Relaxed structures from a DFT study of interstitial F at the 90° Shockley partial in Si (Fd-3m)

They can include metastable forms and reference structures, such as a clean host or a free molecule. Learned potentials proposed many of the starting structures, and made any amorphous part.

The defect in the dipole's cell (FSi576, charge +1), relaxed in r2SCAN:
577
Lattice="18.8602 -18.9094 0.0129 21.0645 18.9094 -0.0214 0 0 15.3992" pbc="T T T"
Si 19.641 -16.149 0.017
Si 21.829 -15.348 0.018
Si 15.075 -12.989 0.007
Si 21.738 -12.991 0.013
Si 17.296 -12.198 0.013
Si 23.923 -12.163 0.013
Si 10.551 -9.849 0.008
Si 17.262 -9.834 0.01
Si 23.896 -9.822 0.009
Si 19.488 -9.051 0.011
Si 19.518 -6.691 0.012
Si 26.123 -6.704 0.002
Si 8.26 -5.879 0.007
Si 15.071 -5.893 0.004
Si 21.746 -5.903 0.01
Si 28.338 -5.945 0.023
Si 28.378 -3.602 0.019
Si 15.168 -3.528 0.005
Si 21.849 -3.544 0.011
Si 3.68 -2.755 0.02
Si 17.442 -2.755 0.007
Si 24.084 -2.754 0.002
Si 17.743 -0.406 0.018
Si 1.084 0.398 0.033
Si 19.983 0.399 0.002
Si 20.261 2.748 0.008
Si 34.027 2.718 -0.009
Si 7.34 2.791 0.001
Si 13.745 2.894 0.018
Si 22.509 3.546 0.006
Si 15.955 3.604 0.01
Si 36.235 3.556 -0.004
Si 16.017 5.939 0.013
Si 22.618 5.904 0.005
Si 18.227 6.71 0.006
Si 24.861 6.682 0.004
Si 24.893 9.049 0.001
Si 11.643 9.06 -0.005
Si 18.25 9.055 0.009
Si 13.848 9.825 0.032
Si 20.457 9.85 0
Si 27.127 9.835 0.009
Si 20.423 12.205 -0.001
Si 27.103 12.21 -0.001
Si 16.019 12.941 -0.006
Si 22.631 12.996 -0.005
Si 22.537 15.355 -0.006
Si 18.104 16.135 -0.009
Si 30.59 -2.875 0.143
Si 3.35 -0.397 0.082
Si 7.631 0.429 0.071
Si 13.825 12.16 0.066
Si 13.35 0.612 0.265
Si 31.184 -0.633 0.529
Si 11.136 0.617 1.255
Si 33.338 -0.594 1.664
Si 11.72 -3.422 1.805
Si 10.58 2.867 1.761
Si 16.323 -16.144 1.938
Si 18.524 -15.343 1.942
Si 18.422 -12.987 1.936
Si 25.024 -12.96 1.923
Si 13.903 -12.244 1.93
Si 20.63 -12.198 1.936
Si 13.895 -9.853 1.925
Si 20.596 -9.842 1.933
Si 27.186 -9.821 1.909
Si 16.135 -9.058 1.937
Si 29.404 -9.098 1.93
Si 9.432 -9.036 1.938
Si 22.805 -9.044 1.935
Si 29.397 -6.777 1.938
Si 16.167 -6.683 1.94
Si 22.832 -6.693 1.934
Si 9.435 -6.632 1.927
Si 18.414 -5.906 1.938
Si 25.049 -5.913 1.928
Si 11.687 -5.82 1.867
Si 25.137 -3.56 1.93
Si 4.834 -3.532 1.948
Si 18.517 -3.543 1.942
Si 33.749 -2.884 1.931
Si 20.769 -2.752 1.933
Si 14.057 -2.7 1.909
Si 21.053 -0.401 1.922
Si 27.588 -0.446 1.869
Si 23.33 0.391 1.875
Si 37.704 0.405 1.917
Si 29.737 0.507 1.874
Si 23.622 2.741 1.919
Si 4.076 2.761 1.933
Si 16.968 2.755 1.939
Si 30.379 2.775 1.923
Si 32.752 3.414 1.898
Si 19.194 3.547 1.935
Si 25.914 3.495 1.91
Si 6.227 3.608 1.905
Si 12.713 3.729 1.923
Si 32.726 5.824 1.906
Si 19.299 5.901 1.931
Si 25.99 5.873 1.918
Si 12.736 6.036 1.933
Si 28.25 6.636 1.949
Si 14.95 6.738 1.938
Si 21.522 6.699 1.928
Si 8.343 6.766 1.863
Si 28.267 9.036 1.933
Si 14.954 9.065 1.95
Si 21.557 9.059 1.927
Si 17.153 9.847 1.932
Si 23.781 9.848 1.924
Si 17.117 12.19 1.93
Si 23.756 12.213 1.923
Si 19.309 12.989 1.924
Si 25.979 13.012 1.924
Si 19.209 15.34 1.917
Si 21.395 16.144 1.916
Si 21.078 18.503 1.927
Si 31.587 -6.005 2.03
Si 27.364 -2.808 1.952
Si 7.058 -2.704 1.955
Si 14.531 -0.373 2.01
Si 4.481 0.415 2
Si 16.748 0.401 1.963
Si 31.577 -3.674 2.088
Si 6.794 -0.338 2.106
Si 11.235 -0.341 3.463
F 30.226 0.26 3.585
Si 34.237 0.341 3.692
Si 9.469 3.682 3.696
Si 26.086 -9.076 3.842
Si 12.777 -9.029 3.843
Si 12.792 -6.629 3.823
Si 10.659 -2.647 3.753
Si 24.323 -0.409 3.832
Si 36.557 -0.417 3.786
Si 1.102 0.406 3.845
Si 26.558 0.377 3.792
Si 33.973 2.708 3.816
Si 13.687 2.782 3.829
Si 22.524 3.542 3.844
Si 36.203 3.533 3.829
Si 22.63 5.906 3.847
Si 9.45 6.007 3.765
Si 31.612 6.638 3.847
Si 24.876 6.686 3.841
Si 24.911 9.062 3.843
Si 27.15 9.864 3.85
Si 20.414 12.195 3.848
Si 27.147 12.256 3.843
Si 22.62 12.987 3.845
Si 22.519 15.343 3.84
Si 18.105 16.147 3.84
Si 19.646 -16.146 3.866
Si 21.832 -15.342 3.868
Si 15.061 -13.009 3.853
Si 21.733 -12.993 3.861
Si 17.287 -12.214 3.858
Si 23.925 -12.197 3.858
Si 10.548 -9.866 3.858
Si 23.886 -9.855 3.857
Si 17.26 -9.849 3.857
Si 19.486 -9.062 3.858
Si 19.519 -6.701 3.857
Si 26.085 -6.749 3.855
Si 28.3 -6.052 3.861
Si 15.054 -5.869 3.863
Si 21.745 -5.907 3.858
Si 8.322 -5.801 3.861
Si 28.308 -3.745 3.879
Si 21.847 -3.55 3.854
Si 34.814 -3.611 3.884
Si 15.127 -3.492 3.87
Si 8.311 -3.386 3.853
Si 3.654 -2.765 3.862
Si 24.077 -2.762 3.853
Si 17.42 -2.743 3.868
Si 3.335 -0.405 3.869
Si 17.723 -0.394 3.923
Si 13.432 0.425 3.902
Si 19.995 0.397 3.874
Si 20.273 2.748 3.855
Si 26.993 2.709 3.872
Si 7.296 2.893 3.856
Si 15.903 3.553 3.859
Si 29.364 5.819 3.901
Si 15.994 5.905 3.861
Si 18.209 6.688 3.854
Si 11.643 6.771 3.854
Si 18.239 9.038 3.851
Si 11.637 9.09 3.862
Si 13.854 9.815 3.88
Si 20.446 9.839 3.851
Si 13.84 12.139 3.916
Si 16.018 12.955 3.864
Si 29.33 3.412 3.951
Si 30.454 -2.926 4.058
Si 7.706 0.603 4.122
Si 29.89 -0.828 4.987
Si 9.909 0.608 5.124
Si 27.615 -0.643 5.614
Si 10.446 2.851 5.628
Si 11.71 -3.433 5.738
Si 33.419 -0.447 5.734
Si 37.694 0.395 5.704
Si 8.356 6.744 5.715
Si 21.101 18.51 5.74
Si 16.295 -16.156 5.78
Si 18.504 -15.357 5.788
Si 18.41 -12.999 5.787
Si 25.022 -12.946 5.796
Si 13.937 -12.21 5.779
Si 20.62 -12.211 5.787
Si 20.582 -9.857 5.786
Si 13.912 -9.832 5.767
Si 27.191 -9.833 5.763
Si 22.79 -9.067 5.782
Si 29.397 -9.073 5.798
Si 9.429 -9.045 5.784
Si 16.148 -9.05 5.78
Si 29.393 -6.751 5.81
Si 16.178 -6.682 5.777
Si 22.806 -6.723 5.786
Si 9.434 -6.643 5.782
Si 25.016 -5.96 5.783
Si 18.423 -5.907 5.781
Si 11.681 -5.83 5.761
Si 25.058 -3.629 5.791
Si 4.818 -3.549 5.777
Si 18.53 -3.549 5.78
Si 27.266 -2.936 5.794
Si 20.78 -2.753 5.781
Si 33.706 -2.806 5.794
Si 7.027 -2.707 5.768
Si 14.017 -2.695 5.818
Si 21.067 -0.403 5.788
Si 4.32 0.409 5.819
Si 16.589 0.407 5.846
Si 23.308 0.404 5.771
Si 16.956 2.749 5.785
Si 4.079 2.773 5.781
Si 23.6 2.753 5.778
Si 19.19 3.54 5.777
Si 25.873 3.529 5.778
Si 32.854 3.501 5.782
Si 6.236 3.629 5.8
Si 12.659 3.582 5.755
Si 12.704 5.927 5.764
Si 19.297 5.898 5.777
Si 25.974 5.896 5.775
Si 32.778 5.878 5.77
Si 14.916 6.694 5.785
Si 21.524 6.689 5.773
Si 28.231 6.662 5.797
Si 14.937 9.034 5.801
Si 21.556 9.05 5.772
Si 28.26 9.05 5.778
Si 17.145 9.815 5.777
Si 23.781 9.836 5.769
Si 17.122 12.156 5.774
Si 23.751 12.201 5.766
Si 19.306 12.987 5.771
Si 25.971 12.996 5.766
Si 19.216 15.344 5.766
Si 21.403 16.148 5.765
Si 31.601 -6.025 5.859
Si 31.587 -3.706 5.935
Si 6.528 -0.373 5.881
Si 14.266 -0.334 5.947
Si 30.627 2.664 5.885
Si 31.283 0.379 6.356
Si 9.815 -0.372 7.309
Si 10.408 -2.68 7.595
Si 26.721 0.34 7.594
Si 34.527 0.363 7.616
Si 9.465 3.674 7.588
Si 9.442 5.996 7.642
Si 19.64 -16.149 7.713
Si 21.829 -15.348 7.716
Si 15.07 -12.997 7.71
Si 21.737 -12.992 7.712
Si 17.292 -12.203 7.713
Si 23.923 -12.164 7.712
Si 10.548 -9.862 7.711
Si 17.259 -9.838 7.71
Si 23.896 -9.823 7.71
Si 12.784 -9.051 7.694
Si 19.485 -9.054 7.711
Si 26.105 -9.043 7.689
Si 12.813 -6.665 7.672
Si 19.514 -6.694 7.712
Si 26.124 -6.704 7.707
Si 8.259 -5.88 7.705
Si 15.069 -5.896 7.704
Si 21.741 -5.906 7.712
Si 28.34 -5.942 7.733
Si 34.815 -3.644 7.692
Si 8.185 -3.507 7.696
Si 15.167 -3.53 7.703
Si 21.84 -3.547 7.714
Si 3.679 -2.754 7.716
Si 17.441 -2.756 7.705
Si 24.071 -2.758 7.713
Si 17.741 -0.407 7.712
Si 24.417 -0.413 7.66
Si 36.736 -0.414 7.666
Si 1.085 0.398 7.725
Si 19.98 0.398 7.694
Si 20.261 2.748 7.705
Si 27.013 2.698 7.67
Si 34.018 2.7 7.709
Si 7.34 2.79 7.7
Si 13.745 2.894 7.716
Si 29.323 3.431 7.737
Si 22.51 3.545 7.704
Si 36.226 3.548 7.7
Si 15.955 3.604 7.707
Si 29.36 5.831 7.712
Si 16.017 5.939 7.71
Si 22.618 5.904 7.702
Si 31.607 6.645 7.693
Si 11.647 6.736 7.684
Si 18.227 6.71 7.703
Si 24.862 6.68 7.702
Si 24.893 9.047 7.699
Si 11.643 9.057 7.694
Si 18.249 9.056 7.705
Si 13.851 9.814 7.731
Si 20.456 9.849 7.697
Si 27.128 9.83 7.705
Si 20.423 12.205 7.695
Si 27.103 12.207 7.696
Si 16.024 12.932 7.693
Si 22.631 12.996 7.692
Si 22.537 15.355 7.69
Si 18.109 16.131 7.691
Si 28.384 -3.597 7.75
Si 3.35 -0.396 7.776
Si 7.63 0.428 7.77
Si 13.833 12.145 7.77
Si 30.602 -2.86 7.888
Si 13.35 0.612 7.963
Si 31.178 -0.634 8.478
Si 11.137 0.616 8.954
Si 33.388 -0.62 9.4
Si 11.72 -3.422 9.504
Si 10.58 2.867 9.46
Si 16.329 -16.145 9.636
Si 18.529 -15.343 9.64
Si 18.424 -12.987 9.635
Si 25.024 -12.961 9.623
Si 13.897 -12.253 9.633
Si 20.631 -12.198 9.635
Si 13.892 -9.861 9.626
Si 20.595 -9.843 9.632
Si 27.186 -9.824 9.61
Si 16.131 -9.062 9.637
Si 29.404 -9.104 9.63
Si 9.43 -9.036 9.636
Si 22.804 -9.045 9.635
Si 29.401 -6.786 9.641
Si 16.164 -6.686 9.64
Si 22.829 -6.696 9.635
Si 9.435 -6.632 9.626
Si 18.41 -5.909 9.638
Si 25.045 -5.915 9.631
Si 11.687 -5.821 9.566
Si 25.131 -3.564 9.635
Si 4.833 -3.531 9.645
Si 18.512 -3.545 9.642
Si 33.762 -2.915 9.642
Si 20.761 -2.753 9.635
Si 14.057 -2.7 9.607
Si 21.033 -0.401 9.621
Si 27.601 -0.437 9.604
Si 23.297 0.394 9.579
Si 37.725 0.405 9.612
Si 23.614 2.742 9.62
Si 4.075 2.76 9.631
Si 16.968 2.755 9.637
Si 32.734 3.385 9.622
Si 19.193 3.547 9.632
Si 25.906 3.497 9.617
Si 6.227 3.606 9.604
Si 12.714 3.728 9.622
Si 32.721 5.803 9.613
Si 19.297 5.902 9.629
Si 25.986 5.874 9.619
Si 12.737 6.034 9.632
Si 28.247 6.636 9.648
Si 14.952 6.733 9.637
Si 21.52 6.699 9.626
Si 8.342 6.763 9.563
Si 28.266 9.036 9.63
Si 14.958 9.059 9.65
Si 21.555 9.059 9.625
Si 17.156 9.843 9.631
Si 23.779 9.849 9.621
Si 17.123 12.185 9.631
Si 23.755 12.214 9.62
Si 19.313 12.986 9.623
Si 25.977 13.014 9.619
Si 19.216 15.335 9.616
Si 21.4 16.143 9.614
Si 21.092 18.502 9.623
Si 31.595 -6.026 9.73
Si 27.347 -2.793 9.668
Si 7.057 -2.703 9.653
Si 14.531 -0.373 9.709
Si 4.479 0.414 9.699
Si 16.749 0.401 9.661
Si 30.382 2.649 9.719
Si 31.587 -3.703 9.81
Si 6.792 -0.338 9.805
Si 29.789 0.348 10.045
Si 11.236 -0.34 11.162
Si 34.302 0.347 11.382
Si 9.469 3.681 11.395
Si 26.087 -9.075 11.541
Si 12.776 -9.027 11.542
Si 12.792 -6.628 11.521
Si 10.66 -2.646 11.452
Si 24.288 -0.406 11.529
Si 36.597 -0.417 11.486
Si 1.105 0.405 11.546
Si 26.506 0.373 11.49
Si 33.997 2.709 11.516
Si 13.687 2.782 11.529
Si 22.517 3.546 11.543
Si 36.218 3.538 11.529
Si 22.625 5.909 11.546
Si 9.451 6.005 11.465
Si 31.608 6.643 11.543
Si 24.87 6.691 11.538
Si 24.908 9.067 11.541
Si 27.145 9.874 11.542
Si 20.415 12.194 11.55
Si 27.144 12.263 11.539
Si 22.621 12.986 11.545
Si 22.52 15.342 11.54
Si 18.117 16.143 11.541
Si 19.65 -16.146 11.566
Si 21.834 -15.342 11.568
Si 15.068 -13.006 11.552
Si 21.734 -12.992 11.561
Si 17.291 -12.211 11.557
Si 23.926 -12.196 11.557
Si 10.547 -9.863 11.556
Si 23.888 -9.854 11.556
Si 17.262 -9.847 11.556
Si 19.487 -9.061 11.557
Si 19.518 -6.701 11.557
Si 26.089 -6.748 11.553
Si 28.305 -6.048 11.559
Si 15.053 -5.868 11.562
Si 21.742 -5.907 11.557
Si 8.322 -5.798 11.559
Si 28.327 -3.741 11.568
Si 21.842 -3.552 11.554
Si 34.83 -3.625 11.589
Si 15.126 -3.492 11.57
Si 8.31 -3.384 11.551
Si 3.655 -2.765 11.562
Si 24.067 -2.76 11.552
Si 17.418 -2.742 11.569
Si 3.337 -0.405 11.57
Si 17.718 -0.393 11.625
Si 13.434 0.425 11.602
Si 19.986 0.398 11.577
Si 20.268 2.75 11.555
Si 26.982 2.702 11.573
Si 7.295 2.892 11.556
Si 15.904 3.552 11.559
Si 29.354 5.836 11.602
Si 15.995 5.904 11.563
Si 18.21 6.687 11.555
Si 11.644 6.768 11.554
Si 18.239 9.037 11.553
Si 11.64 9.086 11.562
Si 13.859 9.806 11.582
Si 20.446 9.838 11.552
Si 13.848 12.126 11.615
Si 16.026 12.945 11.568
Si 30.46 -2.877 11.731
Si 29.318 3.437 11.657
Si 7.704 0.602 11.822
Si 29.895 -0.626 12.225
Si 9.908 0.607 12.823
Si 27.689 -0.619 13.231
Si 10.446 2.851 13.328
Si 11.71 -3.43 13.437
Si 33.446 -0.429 13.393
Si 37.707 0.398 13.41
Si 8.357 6.745 13.415
Si 21.109 18.51 13.446
Si 16.306 -16.152 13.479
Si 18.512 -15.354 13.488
Si 18.414 -12.996 13.486
Si 25.023 -12.946 13.496
Si 13.945 -12.198 13.476
Si 20.623 -12.208 13.487
Si 20.586 -9.853 13.485
Si 13.916 -9.824 13.465
Si 27.193 -9.832 13.461
Si 22.794 -9.062 13.48
Si 29.399 -9.072 13.496
Si 9.429 -9.037 13.48
Si 16.152 -9.044 13.479
Si 29.398 -6.751 13.503
Si 16.18 -6.678 13.476
Si 22.813 -6.716 13.483
Si 9.434 -6.638 13.48
Si 31.604 -6.015 13.544
Si 18.425 -5.905 13.481
Si 25.023 -5.948 13.477
Si 11.681 -5.827 13.46
Si 25.081 -3.613 13.48
Si 4.818 -3.549 13.479
Si 18.53 -3.547 13.481
Si 27.288 -2.901 13.467
Si 20.779 -2.751 13.482
Si 33.707 -2.797 13.481
Si 7.028 -2.707 13.469
Si 14.018 -2.694 13.518
Si 21.058 -0.402 13.492
Si 4.319 0.408 13.521
Si 16.59 0.407 13.55
Si 23.294 0.408 13.471
Si 16.956 2.749 13.487
Si 4.079 2.772 13.481
Si 23.593 2.757 13.476
Si 19.19 3.54 13.479
Si 25.862 3.538 13.468
Si 32.867 3.524 13.467
Si 6.236 3.629 13.5
Si 12.66 3.582 13.455
Si 12.704 5.927 13.465
Si 19.296 5.899 13.479
Si 25.968 5.905 13.472
Si 32.789 5.895 13.462
Si 14.917 6.693 13.489
Si 21.523 6.69 13.474
Si 28.216 6.698 13.48
Si 14.938 9.033 13.506
Si 21.556 9.05 13.474
Si 28.253 9.075 13.472
Si 17.146 9.813 13.481
Si 23.781 9.837 13.47
Si 17.124 12.154 13.48
Si 23.751 12.202 13.467
Si 19.307 12.986 13.474
Si 25.971 12.997 13.467
Si 19.219 15.343 13.469
Si 21.406 16.147 13.468
Si 31.586 -3.694 13.592
Si 6.527 -0.373 13.583
Si 14.267 -0.333 13.649
Si 30.642 2.702 13.553
Si 31.264 0.392 13.79
Si 9.815 -0.372 15.009
Si 26.754 0.343 15.227
Si 10.409 -2.679 15.295
Si 24.438 -0.41 15.338
Si 34.516 0.38 15.298
Si 9.466 3.675 15.288
Si 9.442 5.997 15.342
Si 12.788 -9.044 15.392
Si 26.105 -9.043 15.386
Si 12.815 -6.66 15.371
Si 34.806 -3.631 15.386
Si 8.185 -3.507 15.396
Si 36.725 -0.41 15.364
Si 27.014 2.709 15.351
Si 29.306 3.509 15.363
Si 29.352 5.887 15.384
Si 11.647 6.738 15.385
Si 31.612 6.662 15.382
